Relaxed crystal structures

FeP4 (P21/c), relaxed in r2SCAN:
{"group": "P2_1/c", "cell": {"a": 4.613, "b": 13.634, "c": 6.994, "beta": 101.55}, "sites": [["Fe", "2a", 0, 0, 0], ["Fe", "4e", 0.1425, 0.1695, 0.3812], ["P", "4e", 0.0727, 0.7249, 0.8643], ["P", "4e", 0.1961, 0.5535, 0.2505], ["P", "4e", 0.2636, 0.613, 0.6952], ["P", "4e", 0.3456, 0.1072, 0.1466], ["P", "4e", 0.3687, 0.056, 0.5706], ["P", "4e", 0.4927, 0.2194, 0.9687]]}

FeNiP6 (C2/m), relaxed in r2SCAN:
{"group": "I2/m", "cell": {"a": 7.724, "b": 7.734, "c": 7.73, "beta": 90.18}, "sites": [["Fe", "4e", 0.25, 0.25, 0.25], ["Ni", "4f", 0.25, 0.25, 0.75], ["P", "8j", 0.0052, 0.3488, 0.1448], ["P", "8j", 0.3489, 0.1451, 0.0057], ["P", "4i", 0.1464, 0, 0.344], ["P", "4i", 0.8562, 0, 0.353]]}

FePtP6 (C2/m), relaxed in r2SCAN:
{"group": "I2/m", "cell": {"a": 7.907, "b": 7.892, "c": 7.903, "beta": 89.47}, "sites": [["Fe", "4e", 0.25, 0.25, 0.25], ["Pt", "4f", 0.25, 0.25, 0.75], ["P", "8j", 0.0138, 0.3516, 0.1413], ["P", "8j", 0.3522, 0.1418, 0.0132], ["P", "4i", 0.1468, 0, 0.3423], ["P", "4i", 0.8642, 0, 0.3614]]}

FePtP6 (C2/m), relaxed in BEEF-vdW:
{"group": "I2/m", "cell": {"a": 7.964, "b": 7.943, "c": 7.96, "beta": 89.38}, "sites": [["Fe", "4e", 0.25, 0.25, 0.25], ["Pt", "4f", 0.25, 0.25, 0.75], ["P", "8j", 0.014, 0.3526, 0.1409], ["P", "8j", 0.3533, 0.1414, 0.0133], ["P", "4i", 0.1464, 0, 0.3427], ["P", "4i", 0.8645, 0, 0.363]]}

FeIrP6 (C2/m), relaxed in r2SCAN:
{"group": "I2/m", "cell": {"a": 7.91, "b": 7.918, "c": 7.906, "beta": 89.79}, "sites": [["Fe", "4e", 0.25, 0.25, 0.25], ["Ir", "4f", 0.25, 0.25, 0.75], ["P", "8j", 0.0073, 0.3537, 0.1419], ["P", "8j", 0.3532, 0.1416, 0.0075], ["P", "4i", 0.1459, 0, 0.352], ["P", "4i", 0.8628, 0, 0.3559]]}

HfFeP6 (C2/m), relaxed in r2SCAN:
{"group": "I2/m", "cell": {"a": 8.443, "b": 7.984, "c": 8.185, "beta": 86.2}, "sites": [["Fe", "4e", 0.25, 0.25, 0.25], ["Hf", "4f", 0.25, 0.25, 0.75], ["P", "8j", 0.0327, 0.357, 0.1336], ["P", "8j", 0.3648, 0.1375, 0.0243], ["P", "4i", 0.1431, 0, 0.3359], ["P", "4i", 0.8794, 0, 0.3803]]}

FePtP6 (P2/c), relaxed in r2SCAN:
{"group": "P2/c", "cell": {"a": 14.918, "b": 5.646, "c": 5.666, "beta": 89.54}, "sites": [["Fe", "4g", 0.849, 0.2609, 0.0629], ["Pt", "4g", 0.6607, 0.7567, 0.0641], ["P", "4g", 0.9853, 0.1849, 0.9519], ["P", "4g", 0.8832, 0.36, 0.4344], ["P", "4g", 0.8151, 0.1198, 0.6873], ["P", "4g", 0.5095, 0.6857, 0.9486], ["P", "4g", 0.6272, 0.8427, 0.4558], ["P", "4g", 0.7143, 0.6316, 0.6745]]}
